Relaxed structures from a DFT study of F in place of O at the 180° domain wall on (100) in tetragonal PbTiO3

They can include metastable forms and reference structures, such as a clean host or a free molecule. Learned potentials proposed many of the starting structures, and made any amorphous part.

The defect with the wall at one place (FO107Pb36Ti36, charge +1), relaxed in r2SCAN+rVV10:
180
Lattice="8.2658 0 0 0 7.8106 0 0.0004 0.0001 35.1343" pbc="T T T"
Pb 4.096 0.189 0.026
Pb 8.226 0.189 0.027
O 2.057 1.869 0.005
O 6.191 1.872 0.005
Pb 4.101 4.093 0.025
Pb 8.223 4.092 0.03
O 2.056 5.778 0.008
O 6.191 5.773 0.006
O 0.087 1.925 1.922
O 4.221 1.924 1.923
O 0.087 5.829 1.925
O 4.22 5.83 1.923
Ti 1.898 2.009 1.953
Ti 6.031 2.009 1.956
O 2.162 3.883 1.964
O 6.294 3.883 1.964
Ti 1.898 5.914 1.958
Ti 6.03 5.915 1.954
O 2.161 7.788 1.965
O 6.296 7.789 1.962
Pb 3.78 0.036 3.914
Pb 7.913 0.034 3.914
O 2.196 1.929 3.908
O 6.328 1.928 3.908
Pb 3.78 3.939 3.913
Pb 7.913 3.941 3.914
O 2.195 5.833 3.908
O 6.328 5.834 3.908
O 0.101 1.937 5.858
O 4.235 1.937 5.858
Ti 1.873 1.961 5.858
Ti 6.008 1.961 5.858
O 2.197 3.894 5.857
O 6.33 3.894 5.857
O 0.102 5.842 5.858
O 4.234 5.842 5.858
Ti 1.875 5.866 5.858
Ti 6.006 5.867 5.858
O 2.197 7.799 5.857
O 6.33 7.799 5.858
Pb 3.78 0.037 7.803
Pb 7.912 0.035 7.803
O 2.195 1.928 7.807
O 6.327 1.928 7.808
Pb 3.78 3.939 7.803
Pb 7.913 3.942 7.803
O 2.195 5.833 7.807
O 6.328 5.833 7.808
O 2.16 7.788 9.749
O 0.086 1.925 9.793
O 4.219 1.924 9.792
Ti 1.897 2.01 9.763
Ti 6.03 2.009 9.761
O 2.16 3.883 9.751
O 6.293 3.883 9.752
O 0.086 5.829 9.791
O 4.219 5.83 9.792
Ti 1.897 5.915 9.758
Ti 6.029 5.915 9.762
O 6.294 7.789 9.752
Pb 4.097 0.19 11.691
Pb 8.226 0.19 11.69
O 2.055 1.869 11.711
O 6.189 1.871 11.71
Pb 4.103 4.094 11.692
Pb 8.224 4.094 11.687
O 2.054 5.777 11.708
O 6.188 5.774 11.71
O 4.008 1.92 13.636
O 8.138 1.918 13.64
Ti 2.197 2.006 13.643
Ti 6.325 2.004 13.644
O 4.006 5.824 13.634
O 8.141 5.826 13.635
Ti 2.193 5.911 13.63
Ti 6.33 5.91 13.647
O 1.936 3.878 13.681
O 6.072 3.879 13.68
O 1.937 7.784 13.682
O 6.071 7.784 13.679
Pb 0.297 0.037 15.583
Pb 4.44 0.023 15.589
O 1.888 1.925 15.621
O 6.026 1.924 15.619
Pb 0.298 3.924 15.582
Pb 4.44 3.938 15.59
O 1.891 5.829 15.61
O 6.026 5.831 15.617
Ti 2.209 1.95 17.549
Ti 2.201 5.856 17.507
O 3.978 1.936 17.567
Ti 6.323 1.95 17.55
O 8.101 1.935 17.582
O 1.875 3.888 17.578
O 6.017 3.89 17.577
O 3.971 5.84 17.553
O 8.112 5.84 17.566
Ti 6.343 5.855 17.557
O 1.876 7.795 17.578
O 6.017 7.794 17.578
Pb 0.265 0.035 19.478
O 1.856 1.936 19.532
O 6.01 1.936 19.525
Pb 0.266 3.861 19.476
Pb 4.433 3.91 19.505
O 1.883 5.839 19.499
O 6.017 5.84 19.527
Pb 4.434 7.795 19.505
Ti 2.159 5.847 21.329
Ti 2.19 1.942 21.47
O 3.958 1.937 21.475
Ti 6.294 1.943 21.467
O 8.076 1.937 21.503
O 1.856 3.903 21.507
O 6 3.894 21.482
O 3.925 5.841 21.465
Ti 6.348 5.848 21.476
O 8.119 5.842 21.509
O 1.856 7.783 21.504
O 6 7.791 21.48
Pb 0.219 0.082 23.427
O 1.838 1.936 23.425
O 5.991 1.935 23.425
Pb 0.219 3.804 23.425
Pb 4.407 3.916 23.425
F 1.905 5.843 23.425
O 5.989 5.842 23.425
Pb 4.406 7.783 23.426
O 8.077 1.937 25.347
O 1.856 3.903 25.344
O 8.12 5.842 25.341
O 1.856 7.782 25.345
Ti 2.191 1.943 25.381
O 3.959 1.937 25.375
Ti 6.294 1.943 25.384
O 6.001 3.894 25.368
O 3.926 5.842 25.384
Ti 6.349 5.848 25.375
O 6.001 7.791 25.369
Ti 2.16 5.848 25.521
O 1.857 1.935 27.318
O 6.011 1.936 27.325
Pb 4.434 3.91 27.347
O 6.017 5.839 27.323
Pb 4.435 7.796 27.347
Pb 0.266 0.035 27.374
Pb 0.267 3.861 27.375
O 1.885 5.84 27.35
Ti 2.211 1.95 29.302
O 3.98 1.935 29.283
Ti 6.324 1.95 29.301
O 8.103 1.935 29.268
O 1.877 3.889 29.271
O 6.019 3.89 29.273
O 3.973 5.84 29.296
O 8.114 5.84 29.284
Ti 2.203 5.856 29.344
Ti 6.344 5.855 29.294
O 1.877 7.795 29.273
O 6.019 7.794 29.271
O 1.89 1.926 31.229
O 6.028 1.923 31.231
O 1.893 5.828 31.241
O 6.028 5.831 31.233
Pb 0.298 0.038 31.268
Pb 4.442 0.023 31.263
Pb 0.299 3.924 31.269
Pb 4.441 3.938 31.262
O 4.01 1.921 33.214
O 8.141 1.918 33.209
Ti 2.199 2.005 33.208
Ti 6.327 2.004 33.207
O 1.938 3.878 33.17
O 6.074 3.879 33.169
O 4.008 5.824 33.216
O 8.143 5.825 33.214
Ti 2.195 5.91 33.221
Ti 6.332 5.909 33.204
O 1.94 7.784 33.167
O 6.073 7.784 33.171

The defect with the wall at one place (FO107Pb36Ti36, charge +1), relaxed in r2SCAN+rVV10:
180
Lattice="8.2658 0 0 0 7.8106 0 0.0004 0.0001 35.1343" pbc="T T T"
O 2.022 1.869 -0.001
O 6.154 1.873 -0.001
O 6.155 5.774 -0.002
O 0.067 1.923 1.924
O 4.203 1.919 1.928
Ti 1.879 2.008 1.932
Ti 6.016 2.006 1.932
O 0.07 5.825 1.921
O 4.2 5.828 1.923
Ti 1.882 5.913 1.919
Ti 6.012 5.912 1.936
O 2.141 3.88 1.968
O 6.269 3.88 1.969
O 2.138 7.786 1.971
O 6.271 7.786 1.967
Pb 3.778 0.039 3.872
Pb 7.901 0.024 3.878
O 2.187 1.928 3.909
O 6.315 1.926 3.907
Pb 3.778 3.926 3.873
Pb 7.901 3.939 3.878
O 2.184 5.83 3.898
O 6.316 5.832 3.905
Ti 1.866 1.95 5.838
Ti 6.018 1.95 5.838
O 0.104 5.842 5.842
Ti 1.874 5.856 5.795
Ti 5.998 5.855 5.845
O 0.097 1.938 5.855
O 4.24 1.937 5.869
O 2.201 3.891 5.866
O 6.323 3.892 5.865
O 4.229 5.842 5.853
O 2.199 7.798 5.865
O 6.324 7.796 5.865
Pb 3.81 0.033 7.767
O 2.22 1.939 7.82
O 6.331 1.938 7.813
Pb 3.81 3.859 7.766
Pb 7.907 3.909 7.793
O 2.193 5.843 7.787
O 6.324 5.843 7.816
Pb 7.907 7.794 7.794
Ti 1.917 5.846 9.618
O 0.118 1.939 9.763
Ti 1.885 1.942 9.759
O 4.265 1.939 9.791
Ti 6.048 1.942 9.756
O 2.22 3.905 9.793
O 6.341 3.896 9.769
O 0.15 5.845 9.752
O 4.222 5.845 9.798
Ti 5.993 5.846 9.765
O 2.22 7.785 9.793
O 6.341 7.793 9.769
Pb 3.857 0.079 11.714
O 2.237 1.94 11.713
O 6.351 1.939 11.713
Pb 3.857 3.801 11.717
Pb 7.935 3.913 11.716
F 2.169 5.846 11.713
O 6.353 5.844 11.713
Pb 7.935 7.781 11.713
O 4.265 1.94 13.634
O 2.22 3.906 13.631
O 4.222 5.845 13.628
O 2.219 7.785 13.633
O 0.117 1.94 13.663
Ti 1.885 1.941 13.67
Ti 6.048 1.94 13.673
O 6.341 3.896 13.657
O 0.149 5.844 13.675
Ti 5.992 5.846 13.664
O 6.341 7.793 13.658
Ti 1.916 5.847 13.81
O 2.218 1.94 15.607
O 6.33 1.938 15.614
Pb 7.907 3.908 15.635
O 2.191 5.843 15.639
O 6.323 5.843 15.611
Pb 7.907 7.793 15.636
Pb 3.809 0.03 15.665
Pb 3.808 3.857 15.664
O 0.095 1.937 17.572
Ti 1.864 1.949 17.591
O 4.239 1.937 17.557
Ti 6.017 1.949 17.59
O 2.199 3.891 17.561
O 6.322 3.892 17.561
O 0.102 5.842 17.585
O 4.227 5.843 17.573
Ti 1.873 5.855 17.633
Ti 5.997 5.854 17.584
O 2.198 7.798 17.559
O 6.322 7.796 17.561
O 2.184 1.926 19.517
O 6.313 1.926 19.52
O 2.182 5.831 19.529
O 6.313 5.831 19.522
Pb 3.776 0.039 19.558
Pb 7.899 0.024 19.552
Pb 3.776 3.925 19.558
Pb 7.899 3.938 19.551
O 0.064 1.921 21.503
O 4.2 1.92 21.498
Ti 1.876 2.007 21.497
Ti 6.014 2.005 21.497
O 2.136 3.88 21.456
O 6.268 3.88 21.459
O 0.067 5.826 21.505
O 4.197 5.826 21.503
Ti 1.879 5.912 21.51
Ti 6.009 5.912 21.493
O 2.136 7.785 21.457
O 6.266 7.785 21.458
O 2.018 1.87 23.428
O 6.15 1.873 23.428
Pb 8.231 4.098 23.448
O 2.019 5.778 23.431
O 6.151 5.774 23.429
Pb 4.108 0.194 23.451
Pb 8.243 0.193 23.451
Pb 4.116 4.097 23.453
O 3.986 1.925 25.346
O 8.119 1.926 25.346
O 3.987 5.831 25.347
O 8.12 5.83 25.347
Ti 2.175 2.014 25.378
Ti 6.308 2.012 25.379
O 1.914 3.884 25.388
O 6.044 3.884 25.386
Ti 2.175 5.917 25.382
Ti 6.308 5.918 25.378
O 1.912 7.789 25.388
O 6.046 7.79 25.387
Pb 0.293 0.04 27.338
Pb 4.426 0.039 27.338
O 1.878 1.929 27.331
O 6.012 1.93 27.331
Pb 0.293 3.944 27.338
Pb 4.426 3.945 27.338
O 1.879 5.835 27.331
O 6.011 5.834 27.331
O 3.973 1.938 29.281
O 8.105 1.938 29.28
Ti 2.2 1.965 29.282
Ti 6.332 1.964 29.282
O 1.877 3.895 29.28
O 6.01 3.895 29.281
O 3.973 5.843 29.28
O 8.106 5.843 29.281
Ti 2.2 5.87 29.282
Ti 6.333 5.87 29.282
O 1.877 7.8 29.281
O 6.009 7.801 29.28
Pb 0.295 0.041 31.227
Pb 4.427 0.039 31.227
O 1.879 1.93 31.23
O 6.013 1.928 31.231
Pb 0.294 3.944 31.227
Pb 4.427 3.945 31.228
O 1.88 5.833 31.23
O 6.012 5.835 31.23
O 3.989 1.927 33.215
O 8.122 1.924 33.214
Ti 2.177 2.013 33.186
Ti 6.311 2.012 33.184
O 1.915 3.884 33.173
O 6.05 3.884 33.173
O 3.989 5.829 33.214
O 8.122 5.832 33.214
Ti 2.178 5.918 33.181
Ti 6.311 5.918 33.185
O 1.917 7.789 33.171
O 6.047 7.79 33.175
Pb 4.111 0.195 35.114
Pb 8.24 0.194 35.115
Pb 4.113 4.098 35.113
Pb 8.235 4.099 35.116
O 2.023 5.779 35.131

The defect with the wall at one place (FO107Pb36Ti36, charge +1), relaxed in r2SCAN+rVV10:
180
Lattice="8.2658 0 0 0 7.8106 0 0.0004 0.0001 35.1343" pbc="T T T"
O 2.009 1.877 0.003
O 6.141 1.879 0.003
O 2.009 5.783 0.002
O 6.142 5.782 0.004
O 0.06 1.925 1.932
O 4.194 1.924 1.933
Ti 1.872 2.01 1.934
Ti 6.007 2.009 1.931
O 0.061 5.829 1.931
O 4.193 5.831 1.932
Ti 1.873 5.914 1.929
Ti 6.006 5.915 1.933
O 2.128 3.884 1.975
O 6.26 3.885 1.976
O 2.127 7.79 1.974
O 6.261 7.79 1.976
Pb 3.765 0.041 3.868
Pb 7.898 0.036 3.868
O 2.175 1.929 3.912
O 6.31 1.931 3.912
Pb 3.767 3.94 3.868
Pb 7.898 3.945 3.868
O 2.175 5.836 3.908
O 6.311 5.836 3.911
Ti 1.866 1.964 5.84
Ti 5.998 1.962 5.832
Ti 1.867 5.868 5.825
Ti 5.995 5.869 5.837
O 0.092 1.941 5.87
O 4.225 1.94 5.861
O 2.188 3.896 5.867
O 6.319 3.897 5.872
O 0.093 5.845 5.865
O 4.224 5.845 5.858
O 2.185 7.801 5.871
O 6.322 7.803 5.869
Pb 3.776 0.042 7.768
Pb 7.918 0.036 7.757
O 2.199 1.937 7.814
O 6.32 1.932 7.815
Pb 3.78 3.93 7.767
Pb 7.913 3.938 7.757
O 2.197 5.832 7.804
O 6.324 5.842 7.815
Ti 6.028 1.995 9.737
Ti 1.904 5.911 9.708
Ti 6.032 5.916 9.741
O 2.167 7.788 9.749
O 0.095 1.935 9.807
O 4.223 1.927 9.803
Ti 1.913 2.018 9.761
O 2.16 3.888 9.765
O 6.311 3.887 9.775
O 0.095 5.834 9.79
O 4.231 5.839 9.802
O 6.309 7.798 9.782
Pb 8.193 0.179 11.636
Pb 8.141 4.039 11.603
Pb 4.085 0.172 11.682
O 2.056 1.858 11.727
O 6.217 1.901 11.716
Pb 4.183 4.077 11.718
O 2.068 5.816 11.692
O 6.222 5.766 11.721
Ti 2.164 5.894 13.51
O 4.012 1.927 13.635
Ti 2.199 2.006 13.639
O 3.981 5.814 13.63
O 8.132 1.92 13.693
Ti 6.313 1.988 13.652
O 1.939 3.891 13.724
O 6.073 3.883 13.686
O 8.173 5.833 13.692
Ti 6.367 5.901 13.665
O 1.944 7.768 13.735
O 6.075 7.783 13.679
Pb 0.258 0.1 15.585
O 1.873 1.933 15.627
O 6.02 1.926 15.621
Pb 0.251 3.823 15.602
Pb 4.432 3.941 15.608
F 1.942 5.828 15.63
O 6.018 5.835 15.622
Pb 4.429 7.808 15.597
O 8.101 1.941 17.543
O 1.879 3.905 17.547
O 8.142 5.842 17.538
Ti 2.214 1.944 17.561
O 3.983 1.937 17.567
Ti 6.318 1.944 17.565
O 6.024 3.895 17.568
O 3.95 5.841 17.579
Ti 6.372 5.852 17.561
O 1.883 7.783 17.55
O 6.022 7.792 17.571
Ti 2.183 5.851 17.712
Pb 0.284 0.032 19.547
O 1.872 1.941 19.515
O 6.028 1.94 19.521
Pb 0.283 3.856 19.548
Pb 4.452 3.904 19.524
O 1.9 5.845 19.546
O 6.033 5.844 19.519
Pb 4.45 7.794 19.522
Ti 2.219 1.942 21.482
O 3.987 1.942 21.475
Ti 6.334 1.942 21.482
O 8.111 1.941 21.462
O 1.886 3.894 21.473
O 6.028 3.895 21.474
Ti 2.212 5.847 21.529
O 3.98 5.846 21.49
Ti 6.354 5.848 21.477
O 8.122 5.847 21.477
O 1.886 7.8 21.472
O 6.028 7.799 21.473
Pb 0.3 0 23.442
O 1.889 1.942 23.426
O 6.027 1.942 23.428
Pb 0.3 3.886 23.442
Pb 4.444 3.9 23.436
O 1.892 5.848 23.437
O 6.027 5.848 23.43
Pb 4.444 7.797 23.436
Ti 2.216 1.945 25.384
O 3.985 1.944 25.382
Ti 6.343 1.945 25.385
O 8.115 1.944 25.379
O 1.889 3.896 25.381
O 6.025 3.897 25.382
O 3.982 5.849 25.386
O 8.118 5.849 25.383
Ti 2.212 5.85 25.399
Ti 6.348 5.85 25.382
O 1.889 7.802 25.381
O 6.025 7.802 25.382
Pb 0.303 0.001 27.332
O 1.888 1.944 27.333
O 6.023 1.944 27.334
Pb 0.303 3.899 27.332
Pb 4.439 3.904 27.331
O 1.889 5.849 27.336
O 6.022 5.849 27.335
Pb 4.439 7.807 27.331
O 3.979 1.943 29.291
O 8.111 1.943 29.29
Ti 2.208 1.955 29.284
Ti 6.34 1.955 29.284
O 1.884 3.898 29.286
O 6.018 3.898 29.287
O 3.978 5.848 29.292
O 8.112 5.849 29.291
Ti 2.207 5.86 29.288
Ti 6.341 5.86 29.283
O 1.884 7.803 29.287
O 6.018 7.803 29.287
Pb 0.297 0.034 31.222
Pb 4.431 0.032 31.222
O 1.882 1.934 31.236
O 6.016 1.934 31.237
Pb 0.297 3.936 31.222
Pb 4.431 3.938 31.222
O 1.882 5.839 31.237
O 6.015 5.84 31.237
O 3.986 1.931 33.223
O 8.119 1.93 33.223
Ti 2.176 2.012 33.187
Ti 6.309 2.012 33.187
O 1.91 3.889 33.181
O 6.043 3.888 33.182
O 3.986 5.835 33.223
O 8.119 5.836 33.223
Ti 2.176 5.917 33.187
Ti 6.309 5.918 33.187
O 1.91 7.793 33.182
O 6.043 7.794 33.182
Pb 4.118 0.19 35.109
Pb 8.256 0.189 35.107
Pb 4.124 4.094 35.107
Pb 8.252 4.094 35.108

The defect with the wall at one place (FO107Pb36Ti36, charge +1), relaxed in r2SCAN+rVV10:
180
Lattice="8.2658 0 0 0 7.8106 0 0.0004 0.0001 35.1343" pbc="T T T"
O 2.029 1.874 0.001
O 6.161 1.877 0.001
O 2.03 5.782 0
O 6.161 5.78 0.001
O 0.066 1.926 1.923
O 4.2 1.926 1.924
Ti 1.878 2.01 1.938
Ti 6.012 2.01 1.937
O 0.067 5.831 1.922
O 4.199 5.831 1.923
Ti 1.879 5.916 1.934
Ti 6.011 5.915 1.939
O 2.136 3.885 1.966
O 6.27 3.885 1.967
O 2.136 7.79 1.968
O 6.269 7.791 1.966
Pb 3.763 0.038 3.886
Pb 7.893 0.032 3.887
O 2.174 1.932 3.907
O 6.306 1.931 3.906
Pb 3.762 3.936 3.886
Pb 7.893 3.94 3.887
O 2.173 5.835 3.904
O 6.308 5.837 3.906
Ti 1.851 1.956 5.842
Ti 5.989 1.956 5.838
Ti 1.854 5.862 5.827
Ti 5.984 5.861 5.842
O 0.08 1.942 5.854
O 4.216 1.941 5.855
O 2.176 3.896 5.862
O 6.308 3.897 5.861
O 0.083 5.847 5.852
O 4.213 5.848 5.851
O 2.176 7.802 5.86
O 6.308 7.802 5.862
Pb 3.763 0.013 7.778
O 2.179 1.939 7.811
O 6.305 1.943 7.811
Pb 3.764 3.899 7.777
Pb 7.889 3.914 7.782
O 2.177 5.849 7.8
O 6.305 5.846 7.811
Pb 7.89 7.808 7.782
Ti 6 1.953 9.74
O 0.086 5.847 9.749
Ti 1.855 5.86 9.701
O 0.077 1.943 9.772
O 4.223 1.944 9.778
Ti 1.849 1.954 9.75
O 2.181 3.897 9.758
O 6.308 3.897 9.774
O 4.214 5.845 9.771
Ti 5.983 5.861 9.752
O 2.177 7.801 9.768
O 6.31 7.802 9.77
Pb 7.893 0.024 11.692
Pb 3.776 0.067 11.678
O 2.192 1.944 11.713
O 6.307 1.933 11.719
Pb 3.78 3.886 11.665
Pb 7.888 3.924 11.687
O 2.152 5.829 11.692
O 6.314 5.843 11.723
Ti 1.922 5.898 13.529
O 0.086 1.937 13.713
O 4.195 1.925 13.676
Ti 1.915 2.012 13.693
Ti 5.99 1.973 13.656
O 2.134 3.898 13.691
O 6.291 3.89 13.674
O 0.114 5.828 13.731
O 4.174 5.843 13.69
Ti 5.966 5.894 13.662
O 2.13 7.773 13.656
O 6.289 7.794 13.679
Pb 8.21 0.139 15.512
Pb 8.124 4 15.475
O 2.036 1.865 15.617
O 6.17 1.916 15.616
F 2.037 5.838 15.617
O 6.169 5.782 15.616
Pb 4.131 0.137 15.723
Pb 4.215 4 15.756
O 3.987 1.937 17.519
Ti 2.158 2.013 17.538
O 1.939 3.897 17.543
O 3.959 5.829 17.502
O 8.165 5.843 17.542
O 8.143 1.925 17.556
Ti 6.348 1.973 17.577
O 6.048 3.891 17.559
Ti 6.373 5.894 17.57
O 1.942 7.773 17.576
O 6.049 7.795 17.553
Ti 2.151 5.898 17.704
Pb 4.446 0.023 19.541
O 1.881 1.945 19.521
O 6.033 1.934 19.514
Pb 4.451 3.924 19.546
O 1.92 5.829 19.541
O 6.026 5.844 19.509
Pb 0.297 0.067 19.555
Pb 0.293 3.886 19.568
O 3.996 1.944 21.46
O 8.116 1.945 21.455
Ti 2.225 1.954 21.482
Ti 6.34 1.953 21.492
O 1.892 3.898 21.474
O 6.031 3.897 21.459
O 3.987 5.848 21.482
O 8.126 5.846 21.463
Ti 2.218 5.859 21.532
Ti 6.357 5.86 21.481
O 1.896 7.802 21.465
O 6.029 7.803 21.462
O 1.896 1.942 23.423
O 6.035 1.945 23.422
O 6.035 5.849 23.422
O 1.898 5.851 23.433
Pb 0.31 0.01 23.456
Pb 0.309 3.895 23.457
Pb 4.45 3.911 23.452
Pb 4.449 7.805 23.451
Ti 2.224 1.949 25.389
O 3.994 1.945 25.374
Ti 6.351 1.949 25.394
O 8.123 1.945 25.374
O 1.898 3.898 25.372
O 6.033 3.898 25.373
Ti 2.22 5.854 25.405
O 3.99 5.85 25.376
Ti 6.357 5.854 25.389
O 8.126 5.851 25.378
O 1.898 7.804 25.375
O 6.033 7.804 25.372
Pb 0.313 0.005 27.348
O 1.898 1.944 27.329
O 6.032 1.944 27.329
Pb 0.313 3.902 27.348
Pb 4.447 3.908 27.346
O 1.9 5.849 27.332
O 6.031 5.85 27.329
Pb 4.448 7.81 27.346
O 3.991 1.943 29.285
O 8.122 1.943 29.285
Ti 2.219 1.956 29.291
Ti 6.35 1.956 29.292
O 1.895 3.898 29.279
O 6.029 3.898 29.278
O 3.989 5.848 29.287
O 8.123 5.848 29.285
Ti 2.218 5.862 29.295
Ti 6.352 5.861 29.291
O 1.896 7.803 29.279
O 6.028 7.803 29.279
Pb 0.308 0.035 31.238
Pb 4.442 0.033 31.238
O 1.894 1.933 31.232
O 6.028 1.933 31.232
Pb 0.308 3.938 31.238
Pb 4.442 3.94 31.238
O 1.894 5.838 31.232
O 6.027 5.838 31.232
O 4 1.928 33.217
O 8.132 1.928 33.216
Ti 2.189 2.012 33.194
Ti 6.321 2.011 33.193
O 1.927 3.886 33.173
O 6.06 3.886 33.173
O 3.999 5.833 33.216
O 8.132 5.833 33.217
Ti 2.188 5.917 33.194
Ti 6.322 5.917 33.194
O 1.926 7.791 33.173
O 6.06 7.792 33.174
Pb 4.109 0.192 35.128
Pb 8.243 0.192 35.128
Pb 4.11 4.097 35.127
Pb 8.238 4.097 35.13

The defect with the wall at one place (FO107Pb36Ti36, charge +1), relaxed in r2SCAN+rVV10:
180
Lattice="8.2658 0 0 0 7.8106 0 0.0004 0.0001 35.1343" pbc="T T T"
Pb 4.105 0.192 0.003
Pb 8.237 0.191 0.004
O 2.045 1.872 0
O 6.178 1.875 -0.001
Pb 4.108 4.096 0.002
Pb 8.234 4.096 0.005
O 2.045 5.78 -0.001
O 6.178 5.777 -0.001
O 0.079 1.925 1.919
O 4.212 1.925 1.921
Ti 1.89 2.01 1.94
Ti 6.024 2.008 1.941
O 0.08 5.83 1.918
O 4.212 5.83 1.919
Ti 1.891 5.914 1.936
Ti 6.023 5.914 1.942
O 2.151 3.884 1.962
O 6.284 3.884 1.962
O 2.151 7.789 1.963
O 6.284 7.789 1.961
Pb 3.775 0.034 3.894
Pb 7.905 0.029 3.895
O 2.188 1.93 3.904
O 6.319 1.929 3.903
Pb 3.775 3.933 3.893
Pb 7.905 3.937 3.895
O 2.187 5.834 3.901
O 6.32 5.835 3.903
O 0.093 1.939 5.85
Ti 1.864 1.952 5.844
Ti 6.002 1.952 5.843
O 0.096 5.845 5.846
O 4.226 5.845 5.849
Ti 1.867 5.857 5.829
Ti 5.997 5.857 5.846
O 4.229 1.939 5.853
O 2.19 3.894 5.858
O 6.321 3.894 5.856
O 2.19 7.799 5.857
O 6.321 7.799 5.857
Pb 3.779 0.005 7.785
O 2.191 1.939 7.809
O 6.319 1.939 7.808
Pb 3.779 3.892 7.785
Pb 7.901 3.905 7.791
O 2.189 5.846 7.798
O 6.32 5.845 7.806
Pb 7.901 7.802 7.791
Ti 1.862 1.944 9.747
Ti 6.014 1.944 9.746
O 0.101 5.845 9.747
Ti 1.87 5.849 9.702
O 0.094 1.941 9.762
O 4.237 1.94 9.774
O 2.196 3.893 9.763
O 6.32 3.894 9.764
O 4.226 5.846 9.759
Ti 5.994 5.849 9.753
O 2.196 7.799 9.766
O 6.32 7.798 9.764
Pb 3.799 0.033 11.678
O 2.211 1.941 11.72
O 6.321 1.938 11.716
Pb 3.8 3.858 11.677
Pb 7.897 3.907 11.704
O 2.182 5.843 11.689
O 6.315 5.843 11.717
Pb 7.898 7.796 11.704
Ti 1.901 5.853 13.521
O 0.101 1.936 13.67
Ti 1.87 1.946 13.669
O 4.249 1.941 13.695
Ti 6.032 1.946 13.664
O 2.204 3.904 13.691
O 6.326 3.895 13.671
O 0.133 5.84 13.658
O 4.207 5.841 13.699
Ti 5.978 5.854 13.67
O 2.201 7.783 13.686
O 6.328 7.792 13.668
Pb 7.922 0.002 15.628
Pb 3.825 0.103 15.64
O 2.212 1.931 15.608
O 6.331 1.925 15.616
Pb 3.832 3.827 15.622
Pb 7.919 3.945 15.619
F 2.142 5.829 15.606
O 6.332 5.835 15.615
O 4.219 1.92 17.545
O 2.145 3.892 17.511
O 4.178 5.832 17.545
O 2.144 7.768 17.503
O 0.074 1.926 17.603
Ti 1.888 2.01 17.592
Ti 6.036 1.992 17.577
O 6.28 3.883 17.553
O 0.105 5.816 17.608
Ti 5.984 5.905 17.565
O 6.278 7.783 17.56
Ti 1.923 5.898 17.724
Pb 8.251 0.179 19.535
O 2.034 1.858 19.508
O 6.137 1.898 19.52
Pb 8.161 4.083 19.506
O 2.02 5.814 19.543
O 6.132 5.764 19.515
Pb 4.147 0.188 19.588
Pb 4.206 4.046 19.626
O 3.987 1.935 21.43
O 8.126 1.927 21.434
O 3.987 5.832 21.446
O 8.119 5.838 21.436
Ti 2.168 2.021 21.47
Ti 6.322 1.996 21.493
O 1.925 3.888 21.475
O 6.037 3.887 21.462
Ti 2.178 5.915 21.524
Ti 6.318 5.918 21.49
O 1.919 7.788 21.49
O 6.041 7.798 21.457
O 1.881 1.938 23.423
O 6.024 1.933 23.42
O 1.883 5.833 23.432
O 6.021 5.842 23.42
Pb 0.303 0.042 23.458
Pb 4.426 0.036 23.467
Pb 0.299 3.93 23.459
Pb 4.43 3.938 23.467
O 3.983 1.944 25.362
O 8.115 1.943 25.37
Ti 2.21 1.959 25.389
Ti 6.343 1.958 25.396
O 1.887 3.898 25.372
O 6.021 3.898 25.367
O 3.98 5.848 25.368
O 8.116 5.848 25.373
Ti 2.208 5.863 25.405
Ti 6.346 5.864 25.392
O 1.89 7.803 25.368
O 6.019 7.804 25.369
O 1.893 1.941 27.326
O 6.025 1.943 27.326
O 1.893 5.848 27.329
O 6.024 5.847 27.326
Pb 0.308 0.009 27.355
Pb 4.441 0.005 27.355
Pb 0.307 3.908 27.355
Pb 4.441 3.913 27.355
O 3.989 1.942 29.282
O 8.12 1.942 29.281
Ti 2.217 1.957 29.293
Ti 6.348 1.957 29.295
O 1.894 3.897 29.274
O 6.027 3.897 29.274
O 3.988 5.847 29.283
O 8.121 5.848 29.282
Ti 2.216 5.862 29.297
Ti 6.35 5.863 29.294
O 1.894 7.802 29.275
O 6.026 7.802 29.273
Pb 0.311 0.036 31.247
Pb 4.443 0.034 31.247
O 1.897 1.931 31.229
O 6.031 1.931 31.229
Pb 0.311 3.938 31.247
Pb 4.443 3.941 31.247
O 1.897 5.835 31.23
O 6.03 5.837 31.229
O 4.007 1.925 33.212
O 8.14 1.925 33.212
Ti 2.195 2.01 33.196
Ti 6.328 2.009 33.196
O 1.936 3.884 33.169
O 6.069 3.884 33.168
O 4.007 5.83 33.211
O 8.14 5.831 33.212
Ti 2.195 5.915 33.196
Ti 6.329 5.915 33.196
O 1.936 7.789 33.168
O 6.069 7.79 33.169
